Relaxed surfaces of K2Cd3Te4 (Pnma)

Miller indices refer to the conventional cell with roughly a = 15.1 Å, b = 11.3 Å, c = 7.3 Å. A slab's termination, or an adsorbate's site, needn't be the most stable one. Unless it was free, the lattice is the bulk crystal's, which may come from another functional.

A (100) slab (12 Cd, 8 K and 16 Te atoms), relaxed in r2SCAN+rVV10:
36
Lattice="7.3295 0 0 0 11.2545 0 0 0 30.6825" pbc="T T F"
K 6.791 5.843 8.381
K 3.35 2.686 9.171
Te 2.81 6.004 9.698
Te 2.776 10.738 9.729
Te 6.795 2.745 9.778
Te 6.336 8.616 10.08
Cd 1.628 8.392 10.922
Cd 1.085 0.88 11.416
Cd 1.175 4.514 11.45
Cd 4.792 6.828 11.644
Cd 4.696 10.297 11.719
Cd 5.422 2.851 12.322
Te 2.715 2.727 13.047
Te 6.518 5.324 13.305
Te 6.486 0.388 13.414
Te 3.053 8.42 13.384
K 7.092 8.47 14.834
K 3.666 5.568 15.271
K 3.663 11.195 15.411
K 0.237 2.843 15.849
Te 4.276 2.792 17.299
Te 0.844 6.015 17.269
Te 0.812 10.952 17.378
Te 4.615 8.354 17.636
Cd 1.907 8.478 18.36
Cd 2.538 1.2 19.039
Cd 2.633 4.67 18.964
Cd 6.154 10.141 19.232
Cd 6.245 6.507 19.267
Cd 5.702 2.764 19.76
Te 0.993 2.989 20.603
Te 0.534 8.372 20.904
Te 4.519 0.376 20.985
Te 4.554 5.11 20.953
K 3.979 8.313 21.511
K 0.538 0.216 22.301

A (100) slab (12 Cd, 8 K and 16 Te atoms), relaxed in r2SCAN+rVV10 with the first 13 atoms held:
36
Lattice="7.3295 0 0 0 11.2545 0 0 0 30.1759" pbc="T T F"
Cd 5.33 2.814 12.294
Te 2.687 2.814 13.181
Te 3.062 8.441 13.307
Te 6.503 0.344 13.353
Te 6.503 5.283 13.353
K 7.153 8.441 14.835
K 3.665 0 15.341
K 3.665 5.627 15.341
K 0.177 2.814 15.848
Te 0.826 5.972 17.329
Te 0.826 10.91 17.329
Te 4.268 2.814 17.376
Te 4.643 8.441 17.502
K 6.846 5.785 8.23
K 6.846 11.097 8.23
K 3.305 2.814 9.21
Te 2.768 6.048 9.652
Te 2.768 10.834 9.652
Te 6.771 2.814 9.756
Te 6.303 8.441 10.075
Cd 1.627 8.441 10.897
Cd 1.194 1.006 11.535
Cd 1.194 4.622 11.535
Cd 4.714 6.667 11.713
Cd 4.714 10.215 11.713
Cd 1.995 8.441 18.403
Cd 2.489 1.086 19.105
Cd 2.489 4.541 19.105
Cd 6.201 6.67 19.286
Cd 6.201 10.212 19.286
Cd 5.685 2.814 19.908
Te 0.979 2.814 20.725
Te 0.562 8.441 20.839
Te 4.502 0.385 20.919
Te 4.502 5.242 20.919
K 3.918 8.441 21.978

A (211) slab (36 Cd, 24 K and 48 Te atoms), relaxed in r2SCAN+rVV10 with the first 49 atoms held:
108
Lattice="13.4308 0 0 -5.431 19.4828 0 0 0 30.6266" pbc="T T F"
Cd 7.449 7.465 12.144
Te 2.162 4.034 12.36
Cd -2.164 17.03 12.361
Te 4.74 8.517 12.529
K 1.739 10.41 12.547
Te 3.108 13.806 12.596
Cd 4.287 5.749 12.938
Cd 11.002 5.9 13.061
K 4.454 1.455 13.186
Te 0.545 17.622 13.312
Te 11.607 3.162 13.708
Te -0.029 7.512 13.691
Te -0.878 12.665 13.727
Cd 7.541 14.768 13.827
Cd 0.825 14.92 13.95
K 0 0 14.174
K -2.715 9.741 14.174
Cd 7.174 4.563 14.398
Cd 0.459 4.715 14.521
Te 8.878 6.817 14.621
Te -3.607 16.321 14.639
Te 8.029 11.97 14.657
Te 7.455 1.861 15.035
K 3.546 18.028 15.161
Cd -3.002 13.582 15.286
Cd 3.713 13.734 15.41
Te 4.891 5.677 15.751
K 6.261 9.073 15.8
Te 3.26 10.966 15.819
Cd 10.164 2.453 15.986
Te 5.838 15.449 15.987
Cd 0.551 12.018 16.203
Te 2.687 0.93 16.256
K 2 7.805 16.557
K -0.716 17.547 16.557
Cd 3.449 3.592 16.911
Te 1.313 14.681 16.858
Te 11.593 0.162 17.127
Cd 7.266 13.157 17.129
Te 0.74 4.644 17.296
K 11.17 6.537 17.315
Te -0.891 9.934 17.364
Cd 0.287 1.876 17.705
Cd 7.002 2.028 17.828
K 8.454 17.065 17.953
Te -3.455 13.749 18.079
Te 9.402 3.64 18.458
Te 8.553 8.793 18.494
Te 2.176 18.772 18.475
K 6.258 15.568 7.687
Te 6.899 19.024 8.05
Cd 1.592 9.607 8.641
Te 3.95 11.1 8.613
Te 2.296 6.877 8.856
Te 3.076 16.252 8.912
Cd 4.547 18.556 9.325
K 4.197 3.761 9.42
Te 6.143 0.69 9.61
K 1.288 13.405 9.565
Cd -1.568 18.669 9.575
Te -0.694 10.608 9.663
Cd 4.259 8.64 9.846
Te -1.422 15.871 9.854
Cd -2.35 8.459 10.176
Te 11.468 5.732 10.251
K -0.539 2.39 10.376
Cd 1.088 17.428 10.526
Cd 7.612 17.866 10.552
Te 8.719 9.612 10.939
K -3.163 12.845 11.021
Te 7.331 15.027 10.986
Cd 0.723 6.305 11.16
Te -3.589 19.413 11.335
Cd 4.566 15.85 11.405
Te 6.67 4.818 11.518
K 5.928 11.714 11.613
K 8.69 2.074 11.787
Te 5.146 18.589 12.134
Cd 3.476 10.841 18.587
K 6.709 5.808 18.745
Cd 10.334 11.091 18.735
K 3.965 15.532 18.911
Cd 3.26 0.605 19.168
Cd 9.831 0.87 19.308
Te 5.748 12.439 19.309
Te 4.862 2.941 19.38
Te 4.156 8.077 19.405
K -0.473 13.992 19.994
Te -2.021 17.429 19.95
Cd -0.207 9.674 20.199
Cd 6.606 9.813 20.23
K 2.272 5.217 20.41
Te 0.937 1.729 20.524
Cd 0.642 17.589 20.451
Cd 10.29 8.469 20.7
Te -0.844 6.968 20.761
Te 1.836 11.446 20.843
Te 6.733 16.48 21.035
K 11.56 3.748 21.18
Cd 7.2 19.196 21.162
K 8.422 13.372 21.327
Te -2.485 11.042 21.567
Cd 3.842 9.684 21.711
Cd 4.231 17.505 21.853
Te 10.131 0.751 22.104
Te 2.051 15.89 22.095
K 4.371 13.305 22.524
Te 6.201 10.183 22.977

A (321) slab (48 Cd, 32 K and 64 Te atoms), relaxed in r2SCAN+rVV10 with the first 64 atoms held:
144
Lattice="18.4812 0 0 -1.04 20.1989 0 0 0 28.1253" pbc="T T F"
Cd 10.296 1.425 11.615
Te 10.69 9.41 11.707
Te 1.152 9.164 11.795
Te 6.159 9.038 11.866
Cd 2.514 0.251 11.981
K 15.868 15.71 11.975
Cd 6.061 1.239 12.12
K 6.867 5.467 12.137
Te 4.356 13.315 12.185
Te 8.646 13.564 12.164
Te 3.908 18.833 12.211
Te 8.916 18.777 12.345
K 2.387 5.918 12.392
K 11.627 5.918 12.392
Te 13.299 13.258 12.439
K 1.867 16.017 12.392
K 11.107 16.017 12.392
K 16.388 6.369 12.647
Te -0.175 13.202 12.573
Te 13.569 18.47 12.62
Te -0.622 18.72 12.599
Cd 17.194 10.597 12.663
Cd 2.259 11.585 12.802
K 6.347 16.325 12.808
Te 17.096 2.798 12.917
Te 3.622 2.672 12.989
Te 12.565 2.426 13.076
Cd 12.959 10.411 13.168
Te 8.275 2.435 13.326
Cd 16.63 0.092 13.416
Cd 8.593 9.006 13.5
Cd 11.355 19.812 13.662
Cd 5.046 9.264 14.463
Cd 7.808 20.07 14.625
Cd 0.811 8.785 14.71
Te 9.166 6.442 14.799
Te 4.876 6.451 15.049
Cd 3.442 18.665 14.957
Te 13.819 6.205 15.137
Te 0.345 6.079 15.208
K 10.054 12.751 15.317
Cd 14.142 17.491 15.323
K 1.053 2.508 15.478
Te 17.024 10.356 15.526
Te 2.833 10.605 15.505
Cd -0.793 18.479 15.462
Te 16.576 15.874 15.553
K 5.814 2.959 15.734
K 15.054 2.959 15.734
K 5.294 13.058 15.734
K 14.534 13.058 15.734
Te 3.102 15.818 15.686
Te 7.485 10.299 15.781
Te 12.493 10.243 15.914
Te 12.045 15.761 15.941
K 10.574 3.41 15.989
Cd 11.38 7.638 16.005
Te 7.755 15.511 15.962
Cd 14.927 8.626 16.144
K 0.533 13.366 16.15
Te 15.25 19.912 16.33
Te 10.242 20.038 16.259
Te 5.711 19.666 16.418
Cd 7.145 7.452 16.51
Te 2.224 12.086 8.094
Te 16.418 12.395 8.309
Cd 16.586 15.132 8.322
Te 6.838 12.028 8.456
Te 11.935 12.087 8.458
Cd 12.256 14.83 8.526
Te 14.342 16.627 8.576
K -0.299 9.577 8.747
K 3.084 18.325 8.658
Te 10.77 1.537 8.83
Cd 1.995 4.337 8.842
Te 9.983 16.306 8.819
Cd 15.785 4.122 8.909
K 12.807 8.852 8.853
Te 15.686 1.366 8.963
K 8.406 9.104 9.142
K 7.585 18.702 9.051
Te 6.246 1.295 9.192
Te 1.911 1.405 9.165
Cd 8.318 3.059 9.168
Cd 11.565 4.151 9.222
Cd 4.357 13.497 9.163
Te 0.496 16.165 9.188
K 16.887 18.839 9.19
Te 4.315 5.675 9.342
Te 5.479 16.074 9.286
K 3.977 9.577 9.398
Cd 7.883 14.552 9.397
K 12.002 18.998 9.405
Te 18.105 5.532 9.451
Te 9.189 5.607 9.58
Te 13.745 5.697 9.671
Cd 0.405 13.285 9.763
Cd 14.358 12.057 10.112
Cd 4.306 3.025 10.211
Cd 18.101 2.481 10.321
Cd 10.817 12.282 11.032
Cd 6.592 11.813 11.286
Te 15.017 9.403 11.437
Cd 14.702 1.989 11.476
Cd 2.739 6.888 16.65
Te 1.384 19.673 16.688
Cd 9.809 17.263 16.839
Cd 5.585 16.794 17.093
Cd 17.821 6.396 17.804
Cd 13.136 5.852 17.914
Cd 2.043 17.019 18.013
Cd 15.996 15.791 18.363
Te 3.696 3.18 18.454
Te 8.252 3.27 18.546
Te 17.818 3.345 18.675
K 4.399 10.078 18.72
Cd 8.519 14.524 18.729
K 12.424 19.499 18.728
Te 13.127 3.202 18.784
Te 10.922 13.002 18.839
Cd 5.876 4.726 18.903
Te 11.195 7.582 18.933
K -0.485 10.236 18.935
Te 15.905 12.911 18.937
Cd 9.123 5.818 18.957
Te 15.53 7.472 18.96
Cd 12.045 15.579 18.962
K 7.995 19.972 18.983
K 8.817 10.374 19.074
Cd 1.656 4.755 19.217
Te 1.755 7.511 19.162
K 4.634 0.025 19.273
Cd 15.446 4.54 19.283
Te 6.671 7.34 19.296
Te 6.418 12.77 19.306
K 16.7 19.499 19.378
K 13.318 10.751 19.467
Te 2.06 12.449 19.55
Cd 4.145 14.246 19.6
Te 4.466 16.989 19.668
Te 9.563 17.048 19.67
Cd -0.185 13.944 19.803
Te -0.016 16.681 19.816
Te 14.178 16.989 20.031

A (111) slab (24 Cd, 16 K and 32 Te atoms), relaxed in r2SCAN+rVV10 with the first 30 atoms held:
72
Lattice="13.4308 0 0 3.9999 16.3221 0 0 0 26.9409" pbc="T T F"
Cd 14.164 5.187 11.642
K 15.17 9.481 11.72
Cd 7.541 14.023 11.67
Cd 14.256 14.204 11.744
K 12.976 1.208 11.995
Te 9.824 15.745 11.994
Cd 7.449 6.546 12.194
Te 12.553 11.983 12.189
Te 6.687 3.809 12.346
Te 4.74 7.665 12.255
Te 8.029 11.589 13.281
Te 2.162 3.329 13.403
Cd 10.429 13.315 13.413
K 8.715 1.156 13.47
Cd 4.287 5.137 13.455
Cd 11.002 5.318 13.528
K 10.715 9.317 13.47
Cd 3.713 13.496 13.486
Te 5.838 15.305 13.538
Te 13.402 7.044 13.66
Te 14.744 14.825 14.595
Te 3.26 10.968 14.686
Cd 13.982 12.087 14.747
Te 8.878 6.651 14.752
K 4.454 1.103 14.946
Te 11.607 2.888 14.947
Cd 7.174 4.429 15.197
K 6.261 9.152 15.221
Cd 13.89 4.61 15.271
Cd 7.266 13.447 15.299
Te 5.993 1.139 7.74
Te 3.983 8.951 7.694
K 15.087 11.502 7.881
Cd 14.99 7.689 8.211
Cd 7.745 16.055 8.401
Te 1.235 0.802 8.949
Te 12.773 9.078 8.922
Te 7.356 13.282 8.955
Te 2.153 5.136 9.194
K 8.492 3.478 9.307
Cd 4.188 7.01 9.66
Cd 4.836 14.556 9.658
K 10.066 11.2 9.788
Cd 11.38 16.279 9.754
Cd 11.187 7.083 10.006
Te 10.07 0.133 10.164
Te 8.609 8.033 10.172
K 5.925 10.4 10.394
K 4.018 2.464 10.529
Te 11.478 4.467 10.842
Te 3.14 12.699 10.76
Te 9.973 14.231 16.128
Te 4.894 5.961 16.156
K 3.985 16.179 16.37
K 2.071 8.218 16.568
Te 7.332 2.081 16.692
Te 12.83 10.755 16.878
Cd 10.184 11.583 16.971
Cd 10.007 2.215 17.135
Cd 3.175 4.222 17.318
K 11.232 7.489 17.286
Cd 3.582 11.642 17.325
K 13.164 14.74 17.628
Te 5.782 13.412 17.69
Te 2.646 1.623 17.913
Te 14.019 5.361 17.995
Te 8.597 9.652 18.034
Cd 13.511 2.639 18.493
Cd 6.226 10.724 18.736
K 8.328 15.282 19.028
Te 11.414 1.025 19.148
Te 3.715 9.85 19.352
